Relaxed structures: P42/mnm MgF2(101) on C2/c SrGa4O7(100)

2 cells of MgF2(101) on 1 of SrGa4O7(100), with [10-1] along [001]; the film is strained by +3.8% and +0.4% in the plane and −1.4% along its normal. The learned potential PET-MAD placed the film on the substrate, for up to three pairs of terminations. DFT then relaxed up to 6 Å on each side of the interface, with the rest of the substrate held and the rest of the film rigid, and the same atoms of each slab alone.

The interface (64 F, 24 Ga, 32 Mg, 42 O and 6 Sr atoms), relaxed in r2SCAN+rVV10:
168
Lattice="5.7054 0 0 0 9.2136 0 0 0 51.2" pbc="T T F"
O 1.143 0.015 6.636
O 3.999 9.194 6.632
Sr 2.345 2.214 6.966
Sr 5.206 6.998 6.966
Ga 5.363 0.55 7.736
Ga 2.516 8.66 7.729
O 0.07 2.299 7.921
O 3.418 4.145 7.892
O 0.568 5.059 7.887
O 2.922 6.909 7.912
Ga 5.085 3.833 8.589
Ga 2.232 5.376 8.588
O 3.035 0.829 8.873
O 0.172 8.378 8.878
O 4.872 4.059 10.418
O 2.019 5.159 10.418
Ga 3.149 0.813 10.701
Ga 0.296 8.399 10.704
Ga 3.211 4.026 11.347
Ga 0.359 5.19 11.349
O 4.816 0.436 11.383
O 2.521 2.38 11.399
O 5.373 6.834 11.406
O 1.963 8.777 11.383
Sr 0.634 1.728 12.89
O 0.634 4.276 12.89
O 3.487 4.937 12.89
Sr 3.487 7.485 12.89
O 2.158 0.436 14.397
Ga 3.885 4.05 14.437
Ga 1.033 5.164 14.437
O 5.011 8.777 14.397
O 4.531 2.369 14.453
O 1.678 6.844 14.453
Ga 3.818 0.814 15.07
Ga 0.966 8.399 15.07
O 2.22 4.017 15.332
O 5.073 5.197 15.332
O 3.724 0.59 16.927
O 0.871 8.624 16.927
Ga 2.125 3.793 17.188
Ga 4.978 5.421 17.188
Ga 2.058 0.557 17.822
O 1.413 2.237 17.805
O 4.265 6.976 17.805
Ga 4.911 8.657 17.822
O 3.785 4.17 17.862
O 0.933 5.043 17.862
O 5.309 0.331 19.368
Sr 5.309 2.879 19.368
Sr 2.457 6.335 19.368
O 2.457 8.883 19.368
O 3.44 2.126 20.818
O 1.187 4.222 20.761
O 4.04 4.992 20.758
O 0.587 7.089 20.817
Ga 2.673 0.482 21.002
Ga 5.526 8.733 21.002
Ga 2.838 3.717 21.327
Ga 5.69 5.498 21.326
O 1.027 0.636 21.913
O 3.88 8.581 21.914
O 2.793 4.043 23.17
O 5.645 5.178 23.17
Ga 0.941 0.733 23.883
Ga 1.133 3.973 23.882
Ga 3.986 5.249 23.883
Ga 3.793 8.489 23.884
O 2.743 0.744 24.219
O 5.595 8.479 24.22
O 0.352 2.466 24.405
O 3.205 6.756 24.406
F 4.212 4.408 25.551
F 1.361 4.813 25.551
F 0.95 0.547 26.12
F 3.802 8.678 26.12
Mg 2.771 1.058 26.368
Mg 0.013 3.185 26.364
Mg 2.865 6.038 26.364
Mg 5.623 8.166 26.368
F 1.806 2.688 27.037
F 4.658 6.538 27.038
F 4.433 1.957 27.054
F 1.58 7.268 27.055
F 0.046 4.263 28.05
F 2.898 4.962 28.051
F 2.784 0.367 28.275
F 5.637 8.859 28.275
Mg 1.734 3.495 28.839
Mg 4.587 5.731 28.839
Mg 4.51 1.134 28.898
Mg 1.657 8.091 28.898
F 0.505 2.047 29.569
F 3.381 2.625 29.584
F 0.528 6.6 29.584
F 3.358 7.178 29.569
F 1.793 4.371 30.611
F 4.647 4.853 30.611
F 4.611 0.285 30.675
F 1.757 8.94 30.674
Mg 0.572 1.158 31.372
Mg 3.424 3.461 31.37
Mg 0.572 5.765 31.372
Mg 3.424 8.068 31.37
F 2.207 2.071 32.113
F 5.062 2.546 32.114
F 2.207 6.678 32.113
F 5.062 7.152 32.114
F 0.669 0.245 33.121
F 3.518 4.377 33.117
F 0.669 4.852 33.121
F 3.518 8.984 33.117
Mg 2.303 1.158 33.862
Mg 5.155 3.461 33.86
Mg 2.303 5.765 33.862
Mg 5.155 8.068 33.86
F 3.938 2.071 34.602
F 1.088 2.546 34.604
F 3.938 6.678 34.602
F 1.088 7.152 34.604
F 2.4 0.245 35.611
F 5.249 4.377 35.608
F 2.4 4.852 35.611
F 5.249 8.984 35.608
Mg 4.034 1.158 36.352
Mg 1.18 3.461 36.35
Mg 4.034 5.765 36.352
Mg 1.18 8.068 36.35
F 5.668 2.071 37.093
F 2.818 2.546 37.094
F 5.668 6.678 37.093
F 2.818 7.152 37.094
F 4.13 0.245 38.101
F 1.274 4.377 38.097
F 4.13 4.852 38.101
F 1.274 8.984 38.097
Mg 0.059 1.158 38.842
Mg 2.911 3.461 38.84
Mg 0.059 5.765 38.842
Mg 2.911 8.068 38.84
F 1.694 2.071 39.583
F 4.549 2.546 39.584
F 1.694 6.678 39.583
F 4.549 7.152 39.584
F 0.138 0.246 40.602
F 2.992 4.374 40.6
F 0.138 4.853 40.602
F 2.992 8.98 40.6
Mg 1.77 1.134 41.345
Mg 4.623 3.483 41.345
Mg 1.77 5.74 41.345
Mg 4.623 8.09 41.345
F 3.394 2.082 42.036
F 0.541 2.532 42.037
F 3.394 6.689 42.036
F 0.541 7.139 42.037
F 1.875 0.228 43.158
F 4.727 4.391 43.157
F 1.875 4.835 43.158
F 4.727 8.997 43.157
Mg 3.543 1.298 43.812
Mg 0.692 3.318 43.81
Mg 3.543 5.904 43.812
Mg 0.692 7.925 43.81
F 5.082 2.131 44.572
F 2.233 2.49 44.575
F 5.082 6.737 44.572
F 2.233 7.097 44.575

The strained slab of P42/mnm MgF2(101) alone (64 F and 32 Mg atoms), relaxed in r2SCAN+rVV10:
96
Lattice="5.7054 0 0 0 9.2136 0 0 0 32" pbc="T T F"
F 1.245 0.191 6.534
F 4.098 4.431 6.534
F 1.245 4.798 6.534
F 4.098 9.037 6.534
Mg 2.789 1.015 7.287
Mg 5.641 3.606 7.287
Mg 2.789 5.622 7.287
Mg 5.641 8.213 7.287
F 4.464 2.087 7.944
F 1.612 2.534 7.943
F 4.464 6.694 7.944
F 1.612 7.141 7.943
F 2.943 0.236 9.065
F 0.091 4.386 9.064
F 2.943 4.843 9.065
F 0.091 8.993 9.064
Mg 4.57 1.185 9.751
Mg 1.717 3.436 9.751
Mg 4.57 5.792 9.751
Mg 1.717 8.043 9.751
F 0.494 2.071 10.502
F 3.346 2.548 10.502
F 0.494 6.678 10.502
F 3.346 7.155 10.502
F 4.641 0.256 11.517
F 1.788 4.364 11.516
F 4.641 4.863 11.517
F 1.788 8.971 11.516
Mg 0.57 1.159 12.265
Mg 3.422 3.462 12.264
Mg 0.57 5.766 12.265
Mg 3.422 8.069 12.264
F 2.205 2.072 13.006
F 5.06 2.546 13.008
F 2.205 6.679 13.006
F 5.06 7.153 13.008
F 0.667 0.245 14.015
F 3.516 4.377 14.011
F 0.667 4.852 14.015
F 3.516 8.984 14.011
Mg 2.301 1.159 14.755
Mg 5.153 3.462 14.754
Mg 2.301 5.766 14.755
Mg 5.153 8.069 14.754
F 3.936 2.072 15.496
F 1.086 2.546 15.498
F 3.936 6.679 15.496
F 1.086 7.153 15.498
F 2.398 0.245 16.505
F 5.247 4.377 16.501
F 2.398 4.852 16.505
F 5.247 8.984 16.501
Mg 4.032 1.159 17.245
Mg 1.178 3.462 17.244
Mg 4.032 5.766 17.245
Mg 1.178 8.069 17.244
F 5.667 2.072 17.986
F 2.817 2.546 17.988
F 5.667 6.679 17.986
F 2.817 7.153 17.988
F 4.129 0.245 18.995
F 1.273 4.377 18.991
F 4.129 4.852 18.995
F 1.273 8.984 18.991
Mg 0.058 1.159 19.735
Mg 2.909 3.462 19.734
Mg 0.058 5.766 19.735
Mg 2.909 8.069 19.734
F 1.692 2.072 20.476
F 4.548 2.546 20.478
F 1.692 6.679 20.476
F 4.548 7.153 20.478
F 0.136 0.247 21.496
F 2.991 4.374 21.493
F 0.136 4.854 21.496
F 2.991 8.981 21.493
Mg 1.768 1.134 22.238
Mg 4.621 3.484 22.239
Mg 1.768 5.741 22.238
Mg 4.621 8.091 22.239
F 3.392 2.083 22.93
F 0.539 2.533 22.93
F 3.392 6.689 22.93
F 0.539 7.14 22.93
F 1.873 0.229 24.052
F 4.726 4.391 24.05
F 1.873 4.835 24.052
F 4.726 8.998 24.05
Mg 3.541 1.298 24.706
Mg 0.69 3.318 24.704
Mg 3.541 5.905 24.706
Mg 0.69 7.925 24.704
F 5.081 2.131 25.466
F 2.231 2.491 25.469
F 5.081 6.738 25.466
F 2.231 7.098 25.469

The interface (64 F, 24 Ga, 32 Mg, 42 O and 6 Sr atoms), relaxed in r2SCAN+rVV10:
168
Lattice="5.7054 0 0 0 9.2136 0 0 0 51.2" pbc="T T F"
O 0.101 2.449 6.574
O 3.186 3.858 6.804
O 2.958 6.832 6.79
O 0.336 5.387 6.9
Ga 5.174 0.917 6.978
Ga 4.935 4.009 7.107
Ga 2.103 5.235 7.139
Ga 2.339 8.292 7.449
O 3.442 0.593 7.482
O 0.485 8.691 7.452
O 4.875 3.921 9.107
O 2.029 5.194 9.118
Ga 3.274 0.928 9.338
Ga 0.274 8.289 9.297
O 2.144 8.602 9.503
Ga 3.219 4.06 9.934
Ga 0.358 5.1 9.902
O 4.919 0.42 9.973
O 2.547 2.344 10.109
O 5.399 6.805 10.084
Sr 0.634 1.728 11.526
O 0.634 4.276 11.526
O 3.487 4.937 11.526
Sr 3.487 7.485 11.526
O 2.158 0.436 13.032
O 5.011 8.777 13.032
O 4.531 2.369 13.089
Ga 3.885 4.05 13.072
Ga 1.033 5.164 13.072
O 1.678 6.844 13.089
Ga 3.818 0.814 13.706
Ga 0.966 8.399 13.706
O 2.22 4.017 13.967
O 5.073 5.197 13.967
O 3.724 0.59 15.562
O 0.871 8.624 15.562
Ga 2.125 3.793 15.824
Ga 4.978 5.421 15.824
O 1.413 2.237 16.441
O 4.265 6.976 16.441
Ga 2.058 0.557 16.457
O 3.785 4.17 16.497
O 0.933 5.043 16.497
Ga 4.911 8.657 16.457
O 5.309 0.331 18.004
Sr 5.309 2.879 18.004
Sr 2.457 6.335 18.004
O 2.457 8.883 18.004
Ga 2.831 0.61 19.499
Ga 5.683 8.605 19.499
O 3.539 2.238 19.639
O 1.242 4.191 19.588
O 4.095 5.022 19.588
O 0.686 6.976 19.638
Ga 2.885 3.826 20.333
Ga 0.033 5.388 20.333
O 1.136 0.606 20.351
O 3.989 8.608 20.351
Ga 0.958 0.897 22.145
Ga 3.811 8.318 22.145
O 2.973 3.744 22.176
O 0.122 5.471 22.175
O 0.44 2.483 22.738
O 3.293 6.732 22.738
O 2.455 0.156 22.903
O 5.308 9.06 22.904
Ga 0.662 4.152 23.352
Ga 3.514 5.064 23.352
Sr 3.961 1.958 23.605
Sr 1.108 7.258 23.605
O 4.763 4.254 24.439
O 1.91 4.963 24.439
F 5.624 1.95 25.663
F 2.856 2.389 25.725
F 0.003 6.827 25.725
F 2.772 7.266 25.662
Mg 4.482 3.517 26.302
Mg 1.629 5.7 26.302
Mg 1.486 1.276 26.535
Mg 4.339 7.942 26.535
F 3.184 0.229 27.137
F 0.442 4.334 27.127
F 3.294 4.884 27.127
F 0.33 8.991 27.138
F 4.543 2.566 28.134
F 1.69 6.651 28.134
F 1.681 2.076 28.266
F 4.534 7.142 28.265
Mg 3.354 1.167 28.902
Mg 0.433 3.48 28.924
Mg 3.285 5.738 28.923
Mg 0.502 8.051 28.902
F 4.979 0.252 29.651
F 2.075 4.373 29.671
F 4.928 4.845 29.67
F 2.126 8.966 29.651
F 3.41 2.07 30.669
F 0.535 2.558 30.69
F 3.387 6.66 30.689
F 0.558 7.148 30.67
Mg 5.031 1.154 31.423
Mg 2.179 3.458 31.425
Mg 5.031 5.761 31.423
Mg 2.179 8.065 31.425
F 0.964 0.239 32.167
F 3.814 4.371 32.165
F 0.964 4.846 32.167
F 3.814 8.978 32.165
F 5.125 2.07 33.17
F 2.276 2.545 33.174
F 5.125 6.677 33.17
F 2.276 7.151 33.174
Mg 1.056 1.154 33.913
Mg 3.91 3.458 33.914
Mg 1.056 5.761 33.913
Mg 3.91 8.065 33.914
F 2.695 0.239 34.657
F 5.545 4.371 34.655
F 2.695 4.846 34.657
F 5.545 8.978 34.655
F 1.151 2.07 35.66
F 4.007 2.545 35.664
F 1.151 6.677 35.66
F 4.007 7.151 35.664
Mg 2.787 1.154 36.403
Mg 5.641 3.458 36.404
Mg 2.787 5.761 36.403
Mg 5.641 8.065 36.404
F 4.426 0.239 37.147
F 1.57 4.371 37.145
F 4.426 4.846 37.147
F 1.57 8.978 37.145
F 2.882 2.07 38.15
F 0.032 2.545 38.154
F 2.882 6.677 38.15
F 0.032 7.151 38.154
Mg 4.518 1.154 38.893
Mg 1.667 3.458 38.895
Mg 4.518 5.761 38.893
Mg 1.667 8.065 38.895
F 0.451 0.239 39.637
F 3.301 4.371 39.635
F 0.451 4.846 39.637
F 3.301 8.978 39.635
F 4.6 2.067 40.653
F 1.745 2.546 40.655
F 4.6 6.673 40.653
F 1.745 7.153 40.655
Mg 0.524 1.176 41.398
Mg 3.377 3.433 41.398
Mg 0.524 5.783 41.398
Mg 3.377 8.04 41.398
F 2.148 0.225 42.089
F 5.001 4.382 42.089
F 2.148 4.832 42.089
F 5.001 8.989 42.089
F 0.629 2.084 43.209
F 3.482 2.528 43.211
F 0.629 6.69 43.209
F 3.482 7.135 43.211
Mg 2.299 1.011 43.863
Mg 5.15 3.597 43.865
Mg 2.299 5.617 43.863
Mg 5.15 8.204 43.865
F 3.84 0.183 44.628
F 0.984 4.43 44.625
F 3.84 4.79 44.628
F 0.984 9.037 44.625

The interface (64 F, 24 Ga, 32 Mg, 42 O and 6 Sr atoms), relaxed in r2SCAN+rVV10:
168
Lattice="5.7054 0 0 0 9.2136 0 0 0 51.84" pbc="T T F"
O 3.527 9.06 6.711
Sr 4.581 6.844 7.124
O 3.481 4.676 7.622
O 5.555 2.338 7.677
Ga 4.614 0.867 7.818
O 0.439 5.246 7.874
Ga 2.163 8.857 8.02
Ga 4.971 3.895 8.338
Ga 2.101 5.417 8.52
O 2.631 7.177 8.503
O 0.29 8.779 8.473
O 3.082 0.997 8.937
O 4.805 3.959 10.246
O 1.937 4.927 10.297
Ga 0.311 8.374 10.431
Ga 3.169 0.825 10.749
O 5.331 6.785 10.99
O 4.846 0.33 11.237
Ga 3.206 3.977 11.234
Ga 0.287 5.108 11.157
O 1.915 8.768 11.219
O 2.66 2.317 11.607
Sr 0.634 1.728 12.748
O 0.634 4.276 12.748
O 3.487 4.937 12.748
Sr 3.487 7.485 12.748
O 2.158 0.436 14.255
O 4.531 2.369 14.311
Ga 3.885 4.05 14.295
Ga 1.033 5.164 14.295
O 1.678 6.844 14.311
O 5.011 8.777 14.255
Ga 3.818 0.814 14.928
Ga 0.966 8.399 14.928
O 2.22 4.017 15.19
O 5.073 5.197 15.19
O 3.724 0.59 16.785
O 0.871 8.624 16.785
Ga 2.125 3.793 17.046
Ga 4.978 5.421 17.046
Ga 2.058 0.557 17.68
O 1.413 2.237 17.663
O 3.785 4.17 17.72
O 0.933 5.043 17.72
O 4.265 6.976 17.663
Ga 4.911 8.657 17.68
O 5.309 0.331 19.226
Sr 5.309 2.879 19.226
Sr 2.457 6.335 19.226
O 2.457 8.883 19.226
O 3.227 2.245 20.255
O 1.124 4.318 20.64
O 4.063 5.012 20.606
Ga 2.739 0.6 20.766
Ga 5.664 8.76 20.841
O 0.603 7.073 20.993
Ga 2.791 3.764 21.076
Ga 5.623 5.46 21.423
O 1.204 0.532 21.849
O 4.069 9.045 21.788
O 2.92 3.647 22.881
O 3.424 6.681 23.232
O 5.681 5.05 23.333
Ga 3.831 8.463 23.538
Ga 0.893 0.734 23.783
Ga 3.835 5.005 23.813
O 0.228 2.388 23.89
Ga 1.348 3.727 23.902
O 5.423 8.638 24.354
Sr 1.362 6.919 24.46
O 2.431 9.188 24.512
O 2.441 4.668 25.063
F 3.565 2.027 26.178
F 3.395 6.735 26.247
F 0.709 1.427 26.291
F 0.455 5.991 26.383
Mg 2.371 0.625 26.739
Mg 5.127 2.681 26.984
Mg 2.287 5.125 26.979
Mg 5.015 7.435 27.051
F 1.118 8.283 27.513
F 1.075 3.705 27.634
F 4.017 4.281 27.623
F 3.972 8.944 27.614
F 2.371 1.41 28.655
F 2.388 6.02 28.721
F 5.213 1.951 28.774
F 5.197 6.601 28.789
Mg 3.992 0.552 29.436
Mg 1.189 2.81 29.418
Mg 4.045 5.115 29.443
Mg 1.192 7.474 29.4
F 2.832 3.712 30.149
F 5.676 8.867 30.141
F 5.693 4.235 30.167
F 2.826 8.34 30.154
F 4.1 1.426 31.206
F 1.269 1.919 31.187
F 4.098 6.023 31.204
F 1.254 6.549 31.177
Mg 0.043 0.53 31.932
Mg 2.896 2.833 31.933
Mg 0.043 5.136 31.932
Mg 2.896 7.44 31.933
F 4.531 3.746 32.674
F 1.681 4.221 32.676
F 4.531 8.353 32.674
F 1.681 8.828 32.676
F 0.137 1.445 33.679
F 2.993 1.92 33.683
F 0.137 6.052 33.679
F 2.993 6.527 33.683
Mg 1.774 0.53 34.422
Mg 4.627 2.833 34.423
Mg 1.774 5.136 34.422
Mg 4.627 7.44 34.423
F 0.557 3.746 35.164
F 3.412 4.221 35.166
F 0.557 8.353 35.164
F 3.412 8.828 35.166
F 1.868 1.445 36.169
F 4.724 1.92 36.173
F 1.868 6.052 36.169
F 4.724 6.527 36.173
Mg 3.504 0.53 36.912
Mg 0.653 2.833 36.913
Mg 3.504 5.136 36.912
Mg 0.653 7.44 36.913
F 2.288 3.746 37.654
F 5.143 4.221 37.656
F 2.288 8.353 37.654
F 5.143 8.828 37.656
F 3.599 1.445 38.659
F 0.749 1.92 38.663
F 3.599 6.052 38.659
F 0.749 6.527 38.663
Mg 5.235 0.53 39.402
Mg 2.384 2.833 39.403
Mg 5.235 5.136 39.402
Mg 2.384 7.44 39.403
F 4.018 3.746 40.144
F 1.168 4.221 40.146
F 4.018 8.353 40.144
F 1.168 8.828 40.146
F 5.317 1.442 41.161
F 2.462 1.921 41.163
F 5.317 6.049 41.161
F 2.462 6.528 41.163
Mg 1.242 0.551 41.907
Mg 4.094 2.809 41.906
Mg 1.242 5.158 41.907
Mg 4.094 7.415 41.906
F 0.013 3.757 42.597
F 2.865 4.207 42.598
F 0.013 8.364 42.597
F 2.865 8.814 42.598
F 1.346 1.459 43.718
F 4.199 1.903 43.719
F 1.346 6.066 43.718
F 4.199 6.51 43.719
Mg 3.016 0.386 44.371
Mg 0.162 2.973 44.374
Mg 3.016 4.993 44.371
Mg 0.162 7.579 44.374
F 1.701 3.805 45.134
F 4.557 4.165 45.137
F 1.701 8.412 45.134
F 4.557 8.772 45.137
